Relaxed surfaces of Sr2YNbO6 (Fm-3m)

Miller indices refer to the conventional cell with roughly a = 8.3 Å. A slab's termination, or an adsorbate's site, needn't be the most stable one. Unless it was free, the lattice is the bulk crystal's, which may come from another functional.

A (100) slab (3 Nb, 18 O, 6 Sr and 3 Y atoms), relaxed in r2SCAN+rVV10 with the first 10 atoms held:
30
Lattice="5.885 0 0 0 5.885 0 0 0 25.9101" pbc="T T F"
O 2.942 2.942 11.861
Sr 2.942 0 11.968
Sr 0 2.942 11.968
O 0 0 12.075
Nb 0 0 14.049
O 1.396 1.396 14.049
O 4.489 1.396 14.049
Y 2.942 2.942 14.049
O 1.396 4.489 14.049
O 4.489 4.489 14.049
O 0 0 7.679
O 2.942 2.942 7.9
Sr 2.942 0 8.1
Sr 0 2.942 8.1
Y 0 0 9.828
Nb 2.942 2.942 9.847
O 1.546 1.546 9.886
O 4.339 1.546 9.886
O 1.546 4.339 9.886
O 4.339 4.339 9.886
O 0 0 16.097
O 2.942 2.942 16.188
Sr 2.942 0 16.268
Sr 0 2.942 16.268
Nb 2.942 2.942 18.022
O 1.563 1.563 18.112
O 4.322 1.563 18.112
O 1.563 4.322 18.112
O 4.322 4.322 18.112
Y 0 0 18.247

A (210) slab (6 Nb, 36 O, 12 Sr and 6 Y atoms), relaxed in r2SCAN+rVV10 with the first 24 atoms held:
60
Lattice="8.3226 0 0 -4.1613 9.3049 0 0 0 26.5659" pbc="T T F"
O 0 1.765 11.374
Sr -2.081 6.513 11.422
Sr 2.081 6.513 11.422
O 4.161 1.957 11.47
O 4.161 8.422 12.257
Y 0 3.722 12.352
O 2.187 3.722 12.352
Nb 4.161 3.722 12.352
O 6.135 3.722 12.352
O 0 8.327 12.448
O 4.161 5.487 13.235
Sr 2.081 0.93 13.283
Sr 6.242 0.93 13.283
O 0 5.679 13.331
O 4.161 2.839 14.118
O -1.974 7.444 14.213
Nb 0 7.444 14.213
O 1.974 7.444 14.213
Y 4.161 7.444 14.213
O 0 2.744 14.309
Sr -2.081 4.652 15.144
Sr 2.081 4.652 15.144
O 0 9.209 15.096
O 0 0.096 15.192
Sr 1.915 8.6 8.075
O 2.058 5.971 8.303
O 0.501 3.687 8.504
O -1.846 5.221 8.481
O 4.646 1.276 8.691
Y 4.243 5.65 8.667
O 7.939 0.71 8.774
Nb 0.075 5.473 8.806
O -0.025 7.447 9.086
Sr 6.467 2.639 9.498
Sr 2.297 2.524 9.673
O 4.426 7.36 9.767
O 4.048 4.504 10.4
Y 0.001 9.291 10.392
Nb -4.119 9.272 10.457
O 1.982 0.15 10.599
O 2.186 8.92 10.594
O 0.043 5.255 10.662
O 4.119 5.911 15.904
O 6.34 1.711 15.967
O 1.975 2.246 15.972
Nb -0.043 1.893 16.109
Y 4.161 1.875 16.174
O 0.113 6.662 16.166
O -0.265 3.806 16.799
Sr 1.864 8.642 16.893
Sr -2.305 8.527 17.068
O 4.186 3.719 17.48
O 0.384 1.151 17.792
Nb 4.086 5.693 17.76
O 3.676 0.585 17.874
Y -0.082 5.516 17.899
O -2.315 5.945 18.085
O 3.66 7.479 18.062
O 2.103 5.195 18.263
Sr 2.246 2.566 18.491

A (311) slab (5 Nb, 30 O, 10 Sr and 5 Y atoms), relaxed in r2SCAN+rVV10 with the first 16 atoms held:
50
Lattice="5.885 0 0 -2.9425 9.7591 0 0 0 27.9468" pbc="T T F"
Nb 0 5.323 12.124
O -1.396 6.586 12.719
O 1.396 6.586 12.719
O 2.942 1.729 12.848
Sr 0 1.774 12.751
Y 2.942 7.985 13.378
O 0 4.482 13.909
Sr 2.942 4.436 14.006
O -1.396 9.384 14.038
O 1.396 9.384 14.038
Nb 2.942 0.887 14.633
O 1.547 2.15 15.228
O 4.338 2.15 15.228
Sr 0 7.098 15.26
O 2.942 7.052 15.357
Y 0 3.549 15.888
O -0.333 5.368 7.57
O 0.106 1.128 8.021
Sr 2.671 1.141 7.973
Y 0.053 7.145 8.36
O 2.554 3.289 8.821
Sr 0.04 3.547 8.896
O 1.972 8.119 8.865
O -1.2 8.837 9.014
Nb 2.888 9.738 9.51
O 4.142 0.865 10.114
O 0.055 6.276 10.371
Sr 2.81 6.321 10.468
O 1.105 1.288 10.6
Y 2.892 2.674 10.803
O 3.029 8.707 11.333
O -1.164 3.885 11.441
Sr -0.21 8.941 11.39
O 1.635 4.235 11.714
Sr 2.991 9.546 16.201
O 1.805 4.766 16.406
O -0.071 9.67 16.418
O -1.291 5.206 16.523
Nb 2.899 6.226 17.228
Sr 2.999 2.887 17.542
O 1.241 7.189 17.743
O -1.679 7.611 17.888
O -0.112 3.062 18.157
Y 0.026 8.976 18.354
O 4.918 0.298 18.543
O 3.14 5.085 18.734
Sr -0.274 5.427 18.737
O 1.95 1.095 19.05
Nb 0.143 1.587 19.335
O -0.282 2.051 20.959

A (331) slab (6 Nb, 36 O, 12 Sr and 6 Y atoms), relaxed in r2SCAN+rVV10 with the first 24 atoms held:
60
Lattice="5.885 0 0 2.9425 12.826 0 0 0 26.856" pbc="T T F"
Sr 5.885 4.05 11.445
O 2.942 4.154 11.421
O 4.489 10.481 11.519
O 7.281 10.481 11.519
Y 2.942 2.025 11.922
O 1.547 6.396 12.326
O 4.338 6.396 12.326
Sr 0 0 12.4
O 5.885 12.722 12.424
Nb 5.885 10.801 12.877
O 5.885 8.88 13.33
O 1.396 2.38 13.428
O 4.489 2.38 13.428
Sr 2.942 8.776 13.354
Y 5.885 6.751 13.832
O 4.489 11.121 14.236
O 7.281 11.121 14.236
O 5.885 4.621 14.334
Sr 2.942 4.725 14.309
Nb 5.885 2.7 14.786
O 5.885 0.779 15.239
Sr 2.942 0.675 15.264
O 4.338 7.105 15.337
O 7.432 7.105 15.337
O 4.128 1.351 8.027
O 6.285 3.225 8.07
Sr 5.782 11.596 8.096
Y 5.913 5.31 8.209
O 4.566 9.67 8.53
O 7.218 9.977 8.577
Nb 5.702 1.49 9.021
Sr 2.835 3.339 8.993
O 3.378 12.566 9.038
O 4.366 5.407 9.511
O 1.514 5.589 9.541
Y 3.005 10.261 9.723
Sr 5.96 8.736 10.193
O 1.355 2.032 10.328
O 4.68 1.933 10.558
O 2.934 7.987 10.555
Nb 2.941 6.185 11
Y 2.906 11.446 15.685
Sr 5.97 9.17 16.013
O 1.586 2.715 16.097
O 4.51 2.912 16.261
O 2.792 9.407 16.259
Nb 2.962 7.374 16.783
O 6.717 11.689 16.942
O 3.126 5.459 17.173
Sr 5.857 5.814 17.407
Y 2.691 3.447 17.76
Sr 5.793 1.672 17.864
O 7.349 7.8 17.949
O 4.299 8.049 17.955
O 3.948 11.951 18.006
O 3.213 1.236 18.522
Nb 5.785 12.214 18.452
O 6.652 3.754 18.558
Sr 2.623 9.726 18.793
O 6.516 11.171 19.719
